Relaxed structures: amorphous Al48Zr30Hf22 oxide

A learned potential made each cell by melting and quenching, and DFT then relaxed it at 0 K.

A cell of the glass, with its volume free (Al18Hf8O65Zr11), relaxed in r2SCAN+rVV10:
102
Lattice="10.6686 0 0 0 10.6686 0 0 0 10.6686" pbc="T T T"
Zr 9.19 1.872 0.005
O 5.659 0.764 0.066
O 9.676 10.494 0.141
Zr 5.344 2.8 0.326
O 0.847 2.139 0.379
O 7.4 2.88 0.397
O 9.599 8.038 0.373
O 1.73 7.636 0.502
Al 0.377 9.157 0.475
Zr 9.925 6.019 0.654
O 7.484 9.488 0.818
O 1.332 5.006 0.872
O 9.601 3.875 0.974
Hf 5.573 9.806 1.398
Al 0.627 3.454 1.481
O 3.802 2.802 1.553
Al 7.848 4.001 1.69
O 8.137 5.804 1.712
Hf 5.964 6.365 1.829
O 5.993 4.269 1.855
O 8.918 1.391 2.046
O 3.959 5.834 2.072
O 0.294 9.529 2.181
Hf 2.053 6.486 2.349
Zr 8.894 10.006 2.307
O 10.63 6.407 2.531
O 5.183 8.132 2.477
O 4.06 10.347 2.624
O 0.271 3.052 3.171
Zr 4.034 4.015 3.199
O 2.374 8.241 3.22
O 6.973 10.177 3.206
O 8.229 3.587 3.361
Al 9.435 2.159 3.593
O 2.205 5.062 3.748
O 6.839 6.485 3.665
Al 4.022 8.712 3.707
Zr 8.89 6.319 3.807
O 9.243 8.287 3.765
O 5.371 2.255 3.902
O 9.889 0.337 4.023
Zr 3.641 0.99 4.12
O 2.714 2.747 4.197
Hf 0.682 9.183 4.192
Al 1.09 3.887 4.537
O 1.988 10.587 4.532
O 5.243 4.706 4.727
Zr 6.791 3.326 4.856
O 10.425 5.23 4.935
Al 6.638 9.73 4.854
O 4.163 7.392 4.979
O 4.848 9.916 5.049
O 8.744 2.167 5.336
O 1.266 7.576 5.458
O 6.997 8.153 5.532
Al 9.364 0.38 5.681
O 7.617 5.195 5.672
Hf 5.864 6.459 5.662
O 0.964 3.122 6.089
O 10.262 9.467 6.094
O 7.747 10.413 6.088
O 3.696 1.127 6.242
Al 0.341 6.276 6.22
Al 2.353 2.325 6.687
O 6.581 2.537 6.715
Zr 2.964 7.44 6.711
O 9.447 6.849 6.82
Al 4.192 10.119 6.86
O 3.746 3.378 6.976
Zr 8.328 8.625 7.124
O 2.452 9.494 7.062
O 10.053 0.957 7.187
Al 8.23 5.643 7.276
O 4.548 5.905 7.298
Al 4.99 2.139 7.391
O 1.636 5.952 7.386
O 4.775 8.505 7.395
Hf 8.641 2.424 7.546
O 7.007 6.838 7.729
Hf 0.693 10.222 7.851
O 5.217 0.452 7.978
O 1.801 1.363 8.151
O 8.421 4.243 8.161
Al 3.987 4.41 8.377
O 9.728 9.127 8.596
O 2.91 7.534 8.863
O 7.205 9.28 8.896
O 7.856 1.268 9.038
O 10.126 2.618 9.039
O 5.059 3.066 9.019
Zr 5.25 7.218 9.034
O 2.259 3.909 9.091
Al 6.438 0.21 9.184
Al 1.193 2.523 9.348
Hf 1.847 5.845 9.529
O 10.566 5.977 9.474
O 4.124 5.554 9.756
O 1.451 9.789 9.836
Al 2.797 8.701 10.149
Al 8.606 9.187 10.07
O 4.486 8.929 10.482
O 6.38 6.937 10.652

A cell of the glass, with its volume free (Al18Hf8O65Zr11), relaxed in r2SCAN+rVV10:
102
Lattice="10.7672 0 0 0 10.7672 0 0 0 10.7672" pbc="T T T"
Zr 8.122 1.107 0.053
O 9.451 7.765 0.088
Zr 1.23 0.714 0.17
Al 4.477 0.883 0.238
Al 6.289 8.882 0.334
O 0.218 9.74 0.294
Al 7.114 3.936 0.521
O 3.125 10.573 0.514
Al 9.106 6.139 0.592
O 3.656 2.386 0.779
O 6.427 7.194 0.82
O 10.523 5.125 0.889
O 8.385 2.957 1.276
Zr 4.389 7.036 1.343
O 0.821 2.299 1.42
O 5.576 4.1 1.351
O 3.096 5.332 1.588
O 5.031 9.177 1.639
O 9.11 0.393 1.732
O 5.669 1.032 1.652
Hf 9.565 9.098 1.731
Hf 1.32 6.362 1.844
Hf 10.117 3.561 2.035
O 2.673 7.988 1.992
Al 3.019 9.736 2.118
O 8.393 5.974 2.172
O 7.579 8.879 2.395
O 1.525 10.727 2.382
Al 7.12 7.107 2.616
Zr 4.701 2.666 2.736
O 10.557 7.475 2.667
Al 1.336 1.535 3.007
O 5.448 6.69 3.071
Zr 6.022 10.267 3.192
O 0.753 4.869 3.272
O 2.748 2.494 3.394
Al 9.23 0.625 3.47
O 3.867 10.226 3.603
O 10.468 1.873 3.687
O 9.114 3.986 3.717
O 9.924 9.812 3.69
O 7.644 0.634 4.129
O 4.604 4.13 4.132
Zr 9.602 6.044 4.125
O 7.822 6.992 4.347
Al 4.725 5.896 4.411
O 5.325 1.355 4.466
O 2.996 6.115 4.535
Zr 2.399 4.229 4.588
O 5.892 9.189 4.896
Al 10.019 3.185 5.058
Al 10.311 9.061 5.185
O 0.978 3.082 5.525
O 10.398 7.331 5.539
Hf 4.084 10.641 5.598
O 9.903 4.849 5.799
O 1.074 9.57 5.822
O 5.706 6.041 5.852
Hf 6.955 1.465 5.953
O 8.89 2.179 5.981
Zr 7.033 7.929 6.046
O 8.779 9.023 6.216
O 2.759 1.113 6.28
O 3.074 4.007 6.587
O 5.69 0.186 6.862
O 6.02 2.999 6.888
Hf 4.874 4.699 7.176
O 0.25 1.007 7.323
Al 9.807 7.72 7.289
O 3.577 9.671 7.344
Zr 1.87 2.494 7.457
Al 10.102 4.902 7.506
O 8.358 6.747 7.6
O 5.888 8.337 7.629
Zr 1.512 10.066 7.64
O 3.728 6.439 7.76
Hf 9.489 2.057 8.017
O 0.22 3.495 8.041
O 0.164 6.357 8.047
O 7.583 1.321 8.105
O 8.629 4.099 8.124
Al 5.101 9.889 8.307
O 10.382 8.999 8.36
Al 5.978 2.161 8.637
O 6.037 5.709 8.561
Al 7.727 5.481 8.658
Al 5.032 7.189 8.794
O 4.633 3.418 8.934
Zr 2.076 6.406 8.91
O 1.885 8.48 8.978
O 1.996 1.067 9.115
O 5.136 0.675 9.368
O 2.182 4.45 9.529
O 5.078 8.729 9.794
O 9.878 1.387 9.941
Al 0.245 8.363 9.926
O 6.836 2.629 10.139
O 4.108 6.29 10.213
O 7.952 5.246 10.398
Hf 3.769 4.191 10.619
O 1.171 6.972 10.715
O 7.502 10.02 10.657

A cell of the glass, with its volume free (Al16Hf8O62Zr11), relaxed in r2SCAN+rVV10:
97
Lattice="10.2179 0 0 0 10.2179 0 0 0 10.2179" pbc="T T T"
O 3.813 3.46 0.118
Al 7.647 3.839 0.133
O 0.787 4.389 0.244
O 5.376 7.184 0.167
O 6.582 10.197 0.426
Zr 1.911 0.1 0.475
O 8.457 5.398 0.509
O 9.847 0.336 0.557
Zr 2.535 7.04 0.882
O 8.653 2.595 0.989
O 6.121 4.731 1.065
O 8.304 8.251 1.07
Hf 7.012 6.636 1.307
O 3.74 0.173 1.389
Zr 2.163 3.279 1.478
Al 9.879 5.082 1.565
O 1.339 8.781 1.665
O 0.883 6.36 2.033
O 3.197 5.369 2.149
Hf 5.573 0.398 2.155
O 1.433 1.313 2.266
Zr 9.539 1.497 2.519
Zr 9.781 7.936 2.506
O 0.298 3.739 2.62
O 5.822 2.301 2.683
O 8.699 6.107 2.732
O 3.279 7.79 2.749
Hf 5.117 4.251 2.894
O 3.373 3.132 3.012
O 5.905 6.386 3.056
O 5.831 8.965 3.18
O 7.634 0.577 3.286
O 10.125 9.837 3.409
Al 2.362 6.275 3.64
Hf 2.168 9.542 3.592
O 6.938 4.191 3.818
Al 4.794 7.65 3.918
O 8.463 8.11 4.144
O 3.509 0.769 4.155
O 9.113 2.438 4.298
O 1.05 7.729 4.268
Al 0.16 3.865 4.434
Hf 7.052 2.23 4.506
Zr 7.547 6.146 4.54
Al 3.249 2.446 4.635
Al 7.038 9.371 4.641
O 1.285 5.291 4.689
O 3.783 6.343 4.829
O 4.782 3.305 4.942
O 3.644 8.757 4.949
O 1.51 2.748 4.994
Al 9.851 9.159 5.097
O 9.077 4.915 5.211
O 5.923 0.517 5.278
O 6.118 7.81 5.36
O 1.186 10.081 5.462
Al 4.236 0.089 5.772
Al 0.676 6.473 5.899
O 8.348 9.729 5.953
O 6.279 5.383 6.053
Al 3.648 7.475 6.333
Al 5.514 3.879 6.389
O 7.067 3.007 6.462
O 10.146 8.055 6.52
Zr 1.227 1.523 6.58
O 3.409 1.576 6.562
O 8.082 6.802 6.684
O 2.074 6.952 7.028
Al 6.345 6.859 7.131
O 9.741 2.139 7.214
Zr 8.303 4.635 7.208
O 3.915 9.163 7.208
O 0.046 5.44 7.299
Al 8.405 8.499 7.269
O 4.681 6.877 7.727
O 4.488 3.903 7.786
O 1.831 3.272 7.939
O 6.734 8.491 8.063
Hf 1.069 8.405 8.244
O 1.264 0.247 8.45
O 6.806 5.489 8.503
Hf 3.523 2.351 8.647
Hf 1.401 5.134 8.706
O 4.859 0.75 8.832
O 9.314 8.746 8.769
O 8.111 0.824 8.925
O 8.804 3.702 8.929
Zr 4.899 8.774 8.922
Zr 9.779 1.972 9.231
Al 6.476 1.28 9.348
Zr 5.03 5.069 9.456
O 6.314 2.968 9.563
O 3.128 5.806 9.555
O 0.907 6.983 9.627
O 2.848 8.662 9.664
O 1.839 2.008 10.059
Al 8.428 9.617 10.085

A cell of the glass, with its volume free (Al18Hf8O65Zr11), relaxed in r2SCAN+rVV10:
102
Lattice="10.7731 0 0 0 10.7731 0 0 0 10.7731" pbc="T T T"
Al 4.63 1.668 0.099
O 1.584 5.152 0.143
O 2.954 2.25 0.224
Hf 3.378 8.996 0.251
O 0.603 2.274 0.627
O 6.89 5.629 0.644
O 4.393 7.2 0.816
O 4.1 0.052 1.014
O 9.14 0.794 1.168
O 7.951 8.24 1.28
Hf 2.107 3.59 1.423
Zr 0.172 6.11 1.508
Zr 7.228 1.613 1.551
O 5.368 2.538 1.571
O 3.902 4.76 1.647
O 8.378 3.323 1.82
Al 7.558 4.89 2.059
O 3.022 8.921 2.247
Al 3.778 6.489 2.337
O 0.39 4.265 2.382
O 10.599 7.926 2.418
Al 10.225 0.476 2.547
O 1.999 6.569 2.494
O 1.062 10.598 2.599
Al 8.928 8.471 2.671
Zr 3.096 0.224 2.829
O 9.051 5.602 2.783
O 2.381 2.307 3.028
Al 9.653 3.594 3.07
O 6.444 4.598 3.333
O 9.168 10.092 3.332
O 7.01 1.218 3.376
O 10.336 1.984 3.445
Zr 5.066 3.216 3.632
Zr 1.588 8.362 3.56
O 4.555 6.814 3.872
O 4.495 1.12 3.993
Al 1.103 2.316 4.276
O 8.525 7.843 4.261
O 3.796 4.311 4.633
O 2.767 9.877 4.561
O 8.857 3.847 4.663
O 6.393 9.348 4.745
Hf 8.73 5.895 4.875
Hf 6.045 0.453 5.067
O 0.346 9.232 5.138
O 0.915 3.776 5.189
O 2.246 7.162 5.177
Zr 9.135 9.63 5.355
O 6.112 2.648 5.46
Zr 4.015 6.025 5.579
O 8.187 0.688 5.739
O 1.233 1.244 5.651
O 10.343 6.317 5.744
O 6.988 6.3 5.827
Al 6.529 8.025 5.832
Al 1.599 10.322 5.799
Hf 8.051 2.662 6.116
Al 1.127 6.579 6.361
O 7.998 8.577 6.724
O 3.389 2.352 6.846
O 5.116 7.639 6.857
O 5.451 0.333 7.014
Zr 1.456 3.311 6.985
O 2.331 5.359 7.047
O 5.245 4.752 7.058
O 9.871 2.431 7.304
O 8.37 4.673 7.319
Al 6.796 5.483 7.413
O 10.065 10.063 7.374
O 2.132 10.189 7.487
Hf 5.171 2.858 7.709
O 1.039 7.539 7.845
Al 3.009 0.923 7.893
O 7.072 2.486 7.858
Al 9.59 0.872 8.119
Al 8.516 9.227 8.272
Al 9.536 3.883 8.441
O 0.389 4.574 8.373
O 8.04 0.14 8.562
O 1.712 1.926 8.591
Al 5.235 7.621 8.626
Hf 6.04 10.626 8.904
O 6.497 6.275 8.987
Hf 0.729 9.274 8.959
O 4.338 1.133 9.075
Zr 1.85 6.094 9.126
O 6.951 8.687 9.096
O 3.906 6.367 9.175
O 9.6 8.485 9.435
O 4.571 9.115 9.365
O 10.547 0.605 9.589
O 4.971 3.577 9.663
O 9.026 2.996 9.816
Al 1.569 1.33 10.231
O 1.703 7.887 10.25
O 1.989 10.369 10.207
Zr 8.066 7.241 10.422
O 6.306 0.891 10.61
Zr 5.023 5.305 10.647
Al 9.844 1.832 10.731
O 9.671 6.129 10.739

A cell of the glass, with its volume free (Al18Hf8O65Zr11), relaxed in r2SCAN+rVV10:
102
Lattice="10.4918 0 0 0 10.4918 0 0 0 10.4918" pbc="T T T"
Al 0.346 9.323 0.006
Hf 5.515 8.232 0.068
O 5.247 1.713 0.322
O 7.375 6.677 0.313
O 0.449 7.53 0.441
O 6.956 9.65 0.446
Al 2.349 7.705 0.496
O 10.338 2.325 0.557
Al 3.257 0.208 0.674
O 1.962 9.475 0.689
O 9.353 9.839 0.735
O 7.728 1.592 0.931
O 2.222 6.004 1.121
Hf 1.729 3.191 1.225
O 3.931 7.702 1.301
Al 7.805 5.135 1.362
Hf 4.134 5.455 1.393
Al 0.481 5.858 1.542
Zr 8.271 8.148 1.474
O 4.551 10.063 1.723
O 2.439 1.411 1.988
Al 9.195 2.057 2.012
O 9.219 6.162 1.98
Zr 6.111 0.819 2.102
O 6.139 5.178 2.138
O 6.307 8.022 2.138
O 8.384 3.691 2.324
O 0.564 4.213 2.516
O 3.285 3.97 2.558
O 5.501 2.453 3.025
O 10.408 1.141 3.077
O 7.902 1.184 3.24
O 1.132 6.496 3.345
Zr 4.631 8.674 3.302
O 4.178 6.443 3.447
O 8.566 8.539 3.389
Al 5.954 5.906 3.822
O 2.959 9.572 3.837
Zr 1.817 0.733 3.932
Zr 7.142 3.314 4.016
Al 4.112 3.369 4.023
Zr 9.841 5.005 4.105
O 5.668 10.292 4.094
O 7.76 5.582 4.254
Al 2.658 5.977 4.252
Zr 9.082 10.368 4.273
O 0.491 9.541 4.536
O 9.061 3.162 4.626
O 5.476 4.397 4.641
Al 0.741 7.803 4.564
O 3.727 1.796 4.84
O 6.155 7.439 4.79
O 9.792 6.928 5.01
Al 8.074 7.446 4.963
O 2.93 4.44 5.058
Al 5.225 0.978 5.368
O 2.256 7.324 5.358
O 1.173 1.942 5.528
O 6.687 1.996 5.515
O 8.182 9.157 5.734
O 0.286 4.34 5.833
Al 9.993 2.585 6
O 9.288 0.851 6.091
Hf 2.018 3.569 6.636
O 4.484 8.873 6.778
O 7.926 7.077 6.87
Hf 5.798 7.322 6.859
O 3.967 6.482 7.117
O 5.484 0.743 7.19
Hf 7.631 1.295 7.215
Hf 2.608 8.03 7.242
O 8.791 2.954 7.301
O 0.576 7.816 7.329
Zr 9.234 8.75 7.483
O 2.589 10.237 7.588
O 6.122 5.444 7.675
O 3.52 3.042 7.901
O 1.918 5.151 7.974
Al 4.348 10.169 7.969
O 0.752 2.382 8.125
O 9.473 5.162 8.34
O 8.074 10.109 8.416
Al 1.517 0.807 8.539
Zr 4.229 5.004 8.517
O 6.309 7.888 8.713
Zr 7.687 6.08 8.827
Hf 0.536 6.331 8.96
O 0.26 10.133 8.955
O 9.203 7.577 9.125
O 7.898 1.84 9.184
Zr 9.666 3.318 9.225
O 5.546 3.481 9.197
O 2.393 7.477 9.205
Al 4.075 2.516 9.615
O 4.36 9.699 9.666
O 2.692 1.338 9.848
Al 8.133 0.235 10.141
O 4.842 6.115 10.096
Al 6.741 2.723 10.236
O 7.851 4.218 10.271
O 0.366 4.798 10.421
O 3.296 3.906 10.49

A cell of the glass, with its volume free (Al18Hf8O65Zr11), relaxed in r2SCAN+rVV10:
102
Lattice="10.5133 0 0 0 10.5133 0 0 0 10.5133" pbc="T T T"
O 7.588 2.176 0.063
O 3.532 7.993 0.08
O 10.02 1.21 0.383
O 2.101 2.324 0.423
Zr 10.162 5.598 0.584
O 5.542 0.842 0.74
Al 2.881 3.923 0.686
O 8.488 6.709 0.742
O 6.205 7.939 0.769
Hf 1.487 8.486 0.947
O 9.677 3.738 1.145
O 6.15 4.919 1.131
O 3.419 5.639 1.191
O 10.036 8.905 1.396
Zr 3.452 1.156 1.543
O 4.192 3.087 1.521
Al 6.992 1.449 1.601
O 1.614 10.408 1.57
O 1.409 4.406 1.708
Hf 8.08 8.473 1.673
Hf 4.495 7.342 1.953
O 4.259 9.522 1.986
O 7.899 10.479 2.146
Zr 10.24 0.409 2.274
Al 5.375 4.007 2.504
O 0.134 6.419 2.469
O 2.515 7.583 2.541
Al 0.202 3.287 2.565
Al 1.965 5.877 2.575
O 6.699 2.736 2.802
O 1.315 1.97 3.049
O 9.284 2.119 2.957
O 4.995 5.703 3.355
O 8.092 7.745 3.525
O 3.65 0.926 3.628
O 5.449 8.167 3.683
Al 4.603 9.811 3.756
O 7.742 5.1 3.867
O 9.791 9.852 3.948
O 4.48 3.395 4.046
O 6.024 0.392 4.122
O 10.289 4.239 4.066
O 2.319 5.234 4.207
Hf 8.16 3.16 4.316
Zr 9.607 6.223 4.261
Al 2.141 1.525 4.574
Zr 6.468 6.638 4.603
Al 5.058 1.86 4.726
Hf 7.928 10.267 4.804
Al 3.974 4.838 4.896
O 0.44 7.524 5.057
O 1.497 0.017 5.183
O 8.767 1.392 5.4
Al 1.314 4.268 5.42
Al 0.237 9.273 5.354
O 3.935 9.486 5.429
O 6.465 2.696 5.556
O 1.008 2.542 5.745
O 5.285 5.474 5.932
O 8.231 6.495 5.895
O 3.695 1.605 5.996
O 2.981 4.179 6.309
O 9.142 9.311 6.293
O 8.73 3.712 6.436
O 0.299 5.37 6.355
O 6.693 10.098 6.449
O 6.011 7.701 6.552
Al 5.174 9.212 6.597
Al 1.045 6.998 6.758
O 1.287 8.806 6.93
Hf 2.637 10.377 6.927
Hf 9.947 1.983 7.07
Al 7.043 3.066 7.182
Zr 8.975 5.564 7.543
Al 5.957 6.168 7.47
O 2.533 6.605 7.597
O 0.351 0.34 7.802
Hf 3.672 2.981 7.757
Zr 7.797 8.917 7.843
O 6.901 4.697 7.924
O 8.039 1.817 8.043
O 10.209 7.222 7.976
O 4.168 9.497 8.018
O 2.504 1.516 8.19
O 5.564 2.393 8.248
Al 0.095 9.025 8.337
O 7.529 6.979 8.435
O 10.469 2.741 8.882
O 5.134 6.279 9.041
O 6.539 10.117 9.128
Al 6.741 1.374 9.221
O 9.088 9.37 9.16
O 3.125 4.21 9.382
Zr 3.113 6.304 9.39
O 8.865 4.797 9.568
O 1.262 9.325 9.626
Zr 1.22 0.941 9.781
O 3.304 0.252 10.213
Al 9.252 2.759 10.226
Zr 6.949 5.793 10.169
Zr 4.851 9.593 10.208
O 1.211 6.639 10.388
